Relaxed surfaces of LuCo3Cr4O12 (Im-3)

Miller indices refer to the conventional cell with roughly a = 7.3 Å. A slab's termination, or an adsorbate's site, needn't be the most stable one. Unless it was free, the lattice is the bulk crystal's, which may come from another functional.

A (110) slab (12 Co, 16 Cr, 4 Lu and 48 O atoms), relaxed in r2SCAN with the first 32 atoms held:
80
Lattice="7.2596 0 0 0 10.2666 0 0 0 24.8148" pbc="T T F"
O 3.627 0.696 10.963
O 7.257 5.829 10.963
Cr 1.817 0 11.068
Cr 5.446 0 11.073
Co 0 2.567 11.07
Co 3.63 2.567 11.07
Cr 1.817 5.133 11.073
Cr 5.446 5.133 11.068
Co 0 7.7 11.07
Co 3.63 7.7 11.07
O 3.627 4.438 11.178
O 7.257 9.571 11.178
O 1.247 1.579 12.061
O 6.012 1.576 12.058
O 2.383 6.709 12.058
O 4.877 6.713 12.061
O 5.861 4.25 12.757
O 1.399 4.253 12.753
O 2.231 9.383 12.757
O 5.029 9.387 12.753
O 3.633 2.674 12.941
O 0.003 7.807 12.941
Lu 0 0 13.637
Co 3.63 0 13.637
Cr 1.813 2.564 13.637
Cr 5.443 2.569 13.637
Co 0 5.133 13.637
Lu 3.63 5.133 13.637
Cr 1.813 7.702 13.637
Cr 5.443 7.698 13.637
O 0.003 2.459 14.333
O 3.633 7.593 14.333
O 2.32 4.17 7.649
O 5.95 9.303 7.649
O 5.148 4.246 7.68
O 1.518 9.38 7.68
O 0.071 2.771 7.89
O 3.7 7.904 7.89
O 3.6 1.996 8.413
Co 3.695 5.111 8.449
O 7.23 7.129 8.413
Co 0.065 10.245 8.449
Cr 5.48 2.57 8.478
Cr 1.814 2.705 8.456
Cr 1.85 7.704 8.478
Cr 5.444 7.838 8.456
Lu 7.12 4.979 8.702
Lu 3.49 10.112 8.702
O 5.864 0.843 9.316
O 1.424 0.907 9.349
O 2.234 5.977 9.316
O 5.054 6.04 9.349
O 1.299 3.504 10.075
O 5.955 3.491 10.089
O 2.325 8.625 10.089
O 4.929 8.637 10.075
O 2.202 0.857 14.502
O 5.008 0.905 14.536
O 1.379 6.039 14.536
O 5.832 5.99 14.502
O 4.859 3.644 15.207
O 2.331 3.709 15.186
O 1.229 8.777 15.207
O 5.961 8.843 15.186
Cr 1.899 0.117 16.194
Co 0.416 2.589 16.234
Co 3.554 2.733 16.18
Cr 5.529 5.25 16.194
Co 4.045 7.722 16.234
Co 7.183 7.866 16.18
Cr 5.34 0.321 16.257
O 7.21 0.599 16.303
Cr 1.71 5.455 16.257
O 3.581 5.732 16.303
O 0.076 4.504 16.454
O 3.706 9.637 16.454
O 2.151 1.854 16.936
O 5.78 6.987 16.936
O 4.821 1.719 17.076
O 1.191 6.852 17.076

A (110) slab (12 Co, 16 Cr, 4 Lu and 48 O atoms), relaxed in r2SCAN with the first 32 atoms held:
80
Lattice="7.2596 0 0 0 10.2666 0 0 0 24.8148" pbc="T T F"
O 3.627 0.696 10.963
O 7.257 5.829 10.963
Cr 1.817 0 11.068
Cr 5.446 0 11.073
Co 0 2.567 11.07
Co 3.63 2.567 11.07
Cr 1.817 5.133 11.073
Cr 5.446 5.133 11.068
Co 0 7.7 11.07
Co 3.63 7.7 11.07
O 3.627 4.438 11.178
O 7.257 9.571 11.178
O 1.247 1.579 12.061
O 6.012 1.576 12.058
O 2.383 6.709 12.058
O 4.877 6.713 12.061
O 5.861 4.25 12.757
O 1.399 4.253 12.753
O 2.231 9.383 12.757
O 5.029 9.387 12.753
O 3.633 2.674 12.941
O 0.003 7.807 12.941
Lu 0 0 13.637
Co 3.63 0 13.637
Cr 1.813 2.564 13.637
Cr 5.443 2.569 13.637
Co 0 5.133 13.637
Lu 3.63 5.133 13.637
Cr 1.813 7.702 13.637
Cr 5.443 7.698 13.637
O 0.003 2.459 14.333
O 3.633 7.593 14.333
O 2.297 4.187 7.656
O 5.145 4.249 7.677
O 5.926 9.32 7.656
O 1.515 9.383 7.677
O 0.054 2.795 7.891
O 3.684 7.928 7.891
Co 3.683 5.109 8.437
Co 0.053 10.242 8.437
O 3.615 2.03 8.501
Cr 5.488 2.584 8.486
Cr 1.807 2.69 8.471
O 7.245 7.163 8.501
Cr 1.858 7.718 8.486
Cr 5.436 7.824 8.471
Lu 7.135 4.978 8.69
Lu 3.505 10.111 8.69
O 5.874 0.853 9.333
O 2.244 5.986 9.333
O 1.417 0.9 9.351
O 5.047 6.033 9.351
O 1.301 3.503 10.092
O 5.958 3.498 10.097
O 2.328 8.631 10.097
O 4.931 8.636 10.092
O 2.201 0.856 14.503
O 5.008 0.906 14.537
O 1.378 6.039 14.537
O 5.831 5.99 14.503
O 4.857 3.643 15.208
O 2.329 3.707 15.19
O 1.227 8.776 15.208
O 5.959 8.841 15.19
Cr 1.898 0.115 16.194
Co 0.417 2.588 16.232
Co 3.552 2.732 16.183
Cr 5.528 5.248 16.194
Co 4.046 7.721 16.232
Co 7.182 7.865 16.183
Cr 5.34 0.32 16.257
O 7.21 0.6 16.302
Cr 1.71 5.453 16.257
O 3.58 5.734 16.302
O 0.073 4.501 16.453
O 3.703 9.634 16.453
O 2.148 1.852 16.938
O 5.778 6.985 16.938
O 4.819 1.716 17.078
O 1.189 6.85 17.078

A (100) slab (12 Co, 16 Cr, 4 Lu and 48 O atoms, net moment 2 μB), relaxed in r2SCAN with the first 32 atoms held:
80
Lattice="7.2596 0 0 0 7.2596 0 0 0 29.7624" pbc="T T F"
O 0.003 2.231 11.819
O 7.257 5.029 11.819
Lu 0 0 13.066
Co 3.63 0 13.066
O 2.231 1.247 13.064
O 5.029 1.247 13.069
Co 0 3.63 13.066
Co 3.63 3.63 13.066
O 2.231 6.012 13.069
O 5.029 6.012 13.064
O 7.257 2.231 14.313
O 0.003 5.029 14.313
O 2.383 3.627 14.465
O 4.877 3.633 14.465
Cr 1.817 1.817 14.883
Cr 5.446 1.813 14.88
Cr 1.813 5.446 14.88
Cr 5.443 5.443 14.883
O 6.012 0.003 15.297
O 1.247 7.257 15.297
O 3.627 1.399 15.449
O 3.633 5.861 15.449
Co 0 0 16.696
Co 3.63 0 16.696
O 1.399 2.383 16.693
O 5.861 2.383 16.699
Co 0 3.63 16.696
Lu 3.63 3.63 16.696
O 1.399 4.877 16.699
O 5.861 4.877 16.693
O 3.633 1.399 17.943
O 3.627 5.861 17.943
O 2.726 3.283 7.762
Cr 2.095 5.297 7.851
O 3.813 5.645 7.945
O 1.503 7.1 8.092
O 5.937 0.213 8.206
Cr 2.351 1.578 8.385
Co 4.737 6.694 9.183
Co 0.049 0.012 9.339
O 0.927 2.068 9.413
Co 7.14 3.614 9.448
O 5.718 2.565 9.462
Lu 3.94 3.825 9.487
O 1.359 4.785 9.451
O 5.928 5.01 9.476
O 3.414 1.639 10.036
O 3.679 5.834 10.592
O 5.88 0.036 10.735
O 1.148 7.235 10.931
Cr 1.781 1.796 11.189
Cr 5.445 1.856 11.187
Cr 1.835 5.444 11.233
Cr 5.48 5.436 11.32
O 2.397 3.623 11.657
O 4.927 3.632 11.74
O 1.288 0.03 18.03
O 6.041 7.24 18.136
Cr 1.842 1.845 18.475
Cr 5.452 1.812 18.509
Cr 5.457 5.408 18.549
Cr 1.788 5.489 18.538
O 2.407 3.66 18.809
O 4.862 3.601 18.924
O 0.047 2.212 19.118
O 7.216 5.131 19.456
Co 3.435 0.056 20.27
Lu 0.23 0.173 20.279
O 4.966 1.165 20.311
O 2.233 1.358 20.287
Co 3.545 3.661 20.327
O 4.591 5.82 20.273
O 2.057 6.211 20.321
Co 0.518 3.485 20.538
O 2.062 3.863 21.322
O 7.188 2.12 21.739
O 4.837 3.518 21.848
Cr 5.323 5.368 21.804
Cr 5.511 1.725 21.953
O 6.188 6.908 22.126

A (211) slab (24 Co, 32 Cr, 8 Lu and 96 O atoms), relaxed in r2SCAN with the first 62 atoms held:
160
Lattice="10.2666 0 0 0 12.574 0 0 0 27.3296" pbc="T T F"
O 7.807 3.625 11.622
O 7.807 9.912 11.622
O 6.013 5.721 11.85
O 6.013 12.008 11.85
O 3.558 0.57 12.251
O 3.558 6.857 12.251
O 0.884 6.198 12.531
O 0.884 12.485 12.531
O 9.571 2.182 12.636
O 9.571 8.469 12.636
Co 2.567 2.096 12.7
Co 7.7 2.096 12.7
Cr 2.564 5.238 12.698
Cr 7.702 5.238 12.698
Co 2.567 8.383 12.7
Co 7.7 8.383 12.7
Cr 2.564 11.525 12.698
Cr 7.702 11.525 12.698
O 5.829 2.007 12.759
O 5.829 8.294 12.759
O 4.253 4.277 12.87
O 4.253 10.564 12.87
O 1.579 3.625 13.146
O 1.579 9.912 13.146
O 9.383 4.761 13.547
O 9.383 11.048 13.547
O 7.593 0.57 13.782
O 7.593 6.857 13.782
O 6.709 4.277 14.075
O 6.709 10.564 14.075
Co 0 0 14.182
Lu 5.133 0 14.182
Cr 0 3.143 14.184
Cr 5.133 3.146 14.182
Co 0 6.287 14.182
Lu 5.133 6.287 14.182
Cr 0 9.43 14.184
Cr 5.133 9.433 14.182
O 3.554 2.007 14.29
O 3.554 8.294 14.29
O 2.674 5.721 14.585
O 2.674 12.008 14.585
O 0.88 1.529 14.813
O 0.88 7.816 14.813
O 8.691 2.665 15.215
O 8.691 8.952 15.215
O 6.017 2.007 15.495
O 6.017 8.294 15.495
O 4.438 4.277 15.599
O 4.438 10.564 15.599
Cr 2.569 1.047 15.662
Cr 7.698 1.047 15.662
O 0.696 4.102 15.723
Co 2.567 4.191 15.663
Co 7.7 4.191 15.663
Cr 2.569 7.334 15.662
Cr 7.698 7.334 15.662
O 0.696 10.389 15.723
Co 2.567 10.478 15.663
Co 7.7 10.478 15.663
O 9.387 0.086 15.834
O 9.387 6.373 15.834
O 0.005 0.182 7.25
O 0.005 6.469 7.25
O 5.24 6.253 7.252
O 5.24 12.54 7.252
O 3.812 3.71 8.067
O 3.812 9.997 8.067
Co 0.448 1.753 8.31
Co 0.448 8.04 8.31
Lu 4.673 1.717 8.404
Cr 4.906 5.044 8.403
Cr 10.263 5.181 8.359
Lu 4.673 8.004 8.404
Cr 4.906 11.331 8.403
Cr 10.263 11.468 8.359
O 0.98 3.669 8.486
O 0.98 9.956 8.486
O 2.474 1.414 8.625
O 2.474 7.701 8.625
O 8.675 4.652 8.98
O 8.675 10.939 8.98
O 6.238 4.346 9.4
O 6.238 10.633 9.4
Cr 2.512 3.114 9.644
Cr 2.512 9.401 9.644
O 6.575 1.496 9.748
Co 2.443 6.184 9.734
O 4.326 6.186 9.735
O 6.575 7.783 9.748
Co 2.443 12.471 9.734
O 4.326 12.473 9.735
O 9.392 2.142 9.814
Cr 7.75 3.1 9.771
O 0.578 6.071 9.841
Co 7.534 6.059 9.761
O 9.392 8.429 9.814
Cr 7.75 9.387 9.771
Co 7.534 12.346 9.761
O 0.578 12.358 9.841
O 4.212 2.566 10.437
O 4.212 8.853 10.437
O 2.363 4.672 10.8
O 2.363 10.959 10.8
O 1.506 2.242 11.084
Co 5.082 4.177 11.147
O 1.506 8.529 11.084
Co 5.082 10.464 11.147
Cr 5.128 1.015 11.227
Cr 10.21 1.046 11.208
Cr 5.128 7.302 11.227
Cr 10.21 7.333 11.208
O 8.701 6.102 11.323
O 8.701 12.389 11.323
Lu 0.077 4.203 11.425
Lu 0.077 10.49 11.425
O 6.698 5.71 16.018
O 6.698 11.997 16.018
O 4.273 0.498 16.414
O 4.273 6.785 16.414
O 2.492 2.698 16.721
O 2.492 8.985 16.721
O 1.568 0.122 17.077
O 1.568 6.409 17.077
O 8.633 4.204 17.25
Cr 0.042 5.194 17.248
Cr 5.191 5.305 17.222
O 8.633 10.491 17.25
Cr 0.042 11.481 17.248
Cr 5.191 11.592 17.222
Co 5.191 1.932 17.25
Co 5.191 8.219 17.25
Lu 0.147 1.98 17.472
Lu 0.147 8.267 17.472
O 5.998 3.582 17.807
O 5.998 9.869 17.807
O 6.158 0.354 18.284
O 0.825 3.993 18.32
O 6.158 6.641 18.284
O 0.825 10.28 18.32
O 9.647 0.069 18.42
O 3.609 5.01 18.366
O 9.647 6.356 18.42
O 3.609 11.297 18.366
Co 2.774 0.411 18.493
Cr 2.656 3.268 18.493
Co 2.774 6.698 18.493
Cr 2.656 9.555 18.493
O 8.365 2.066 18.588
Cr 7.562 3.658 18.597
O 8.365 8.353 18.588
Cr 7.562 9.945 18.597
O 4.022 1.893 18.654
O 4.022 8.18 18.654
Co 7.865 0.288 18.839
Co 7.865 6.575 18.839
O 1.657 1.734 19.053
O 1.657 8.021 19.053
O 7.7 4.949 19.677
O 7.7 11.236 19.676

A (111) slab (18 Co, 24 Cr, 6 Lu and 72 O atoms, net moment 0.5 μB), relaxed in r2SCAN with the first 50 atoms held:
120
Lattice="10.2666 0 0 5.1333 8.8912 0 0 0 27.9001" pbc="T T F"
O 4.438 1.542 11.722
O 6.713 3.072 11.722
O 4.25 4.277 11.722
Co 2.567 1.482 11.811
Co 7.7 1.482 11.811
Co 5.133 5.927 11.811
Lu 10.267 5.927 11.811
O 10.962 1.418 11.897
O 6.013 7.58 11.897
O 13.824 8.785 11.897
O 11.842 3.997 12.381
O 7.807 5.528 12.381
O 11.15 8.257 12.381
Cr 5.133 2.964 12.862
Cr 10.267 2.966 12.858
Cr 7.702 7.408 12.858
Cr 12.831 7.408 12.858
O 2.459 0.404 13.341
O 8.687 1.928 13.341
O 4.253 6.559 13.341
O 9.571 4.505 13.818
O 11.846 6.036 13.818
O 9.383 7.241 13.818
Lu 0 0 13.907
Co 5.133 0 13.907
Co 2.567 4.446 13.907
Co 7.7 4.446 13.907
O 6.013 1.652 13.993
O 3.558 2.857 13.993
O 5.829 4.381 13.993
O 11.15 2.33 14.477
O 6.709 6.961 14.477
O 12.941 8.492 14.477
Cr 2.564 1.481 14.954
Cr 7.702 1.481 14.954
Cr 5.133 5.93 14.954
Cr 10.267 5.927 14.958
O 4.253 0.632 15.436
O 7.593 3.368 15.436
O 3.554 4.892 15.436
O 1.579 0.109 15.914
O 9.383 1.314 15.914
O 4.438 7.469 15.914
Lu 5.133 2.964 16.003
Co 10.267 2.964 16.003
Co 7.7 7.409 16.003
Co 12.833 7.409 16.003
O 11.147 4.616 16.089
O 8.691 5.821 16.089
O 10.962 7.345 16.089
O 8.32 0.842 7.267
O 1.702 1.265 7.267
O 5.378 6.785 7.267
Lu 0 0 7.7
Cr 2.571 1.271 8.755
Cr 7.88 1.591 8.755
Cr 10.267 5.927 8.755
Cr 4.949 6.029 8.755
O 4.371 1.081 9.1
O 7.145 3.245 9.1
O 3.884 4.565 9.1
O 11.311 4.67 9.449
O 8.655 5.652 9.449
O 10.834 7.461 9.449
O 9.587 1.374 9.462
O 14.55 7.615 9.462
O 6.663 8.793 9.462
Co 10.618 2.933 9.902
Co 7.498 7.12 9.902
Co 12.684 7.729 9.902
Lu 5.133 2.964 9.951
O 6.899 0.795 10.156
O 2.372 2.518 10.156
O 6.128 5.578 10.156
Cr 5.09 0.029 10.684
Cr 7.696 4.393 10.684
Cr 2.614 4.468 10.684
Cr 0 0 10.783
O 9.447 3.735 11.223
O 12.576 6.314 11.223
O 8.777 7.734 11.223
O 6.73 0.963 16.561
O 2.603 2.581 16.561
O 6.068 5.347 16.561
Cr 12.812 4.445 17.045
Cr 7.71 4.465 17.045
Cr 10.278 8.873 17.045
Cr 0 0 17.167
O 9.377 3.518 17.511
O 12.798 6.362 17.511
O 8.625 7.902 17.511
O 4.463 1.645 17.885
O 6.611 3.043 17.885
O 4.326 4.203 17.885
Co 2.62 1.535 18.102
Co 7.628 1.502 18.102
Co 5.152 5.855 18.102
O 11.056 1.423 18.236
O 5.971 7.497 18.236
O 13.773 8.863 18.236
O 11.802 4.103 18.7
O 7.918 5.51 18.7
Lu 10.267 5.927 18.697
O 11.079 8.17 18.7
Cr 10.176 2.915 19.064
Cr 12.921 7.356 19.064
Cr 7.703 7.512 19.064
Cr 5.133 2.964 19.248
O 2.87 0.424 19.604
O 8.465 2.274 19.604
O 4.065 6.194 19.604
Co 7.978 4.074 19.967
Co 13.016 4.872 19.967
Co 9.806 8.836 19.967
O 5.44 1.465 20.2
O 3.682 3.448 20.2
O 6.278 3.979 20.2
O 9.718 4.354 20.209
O 11.904 6.239 20.209
O 9.178 7.189 20.209
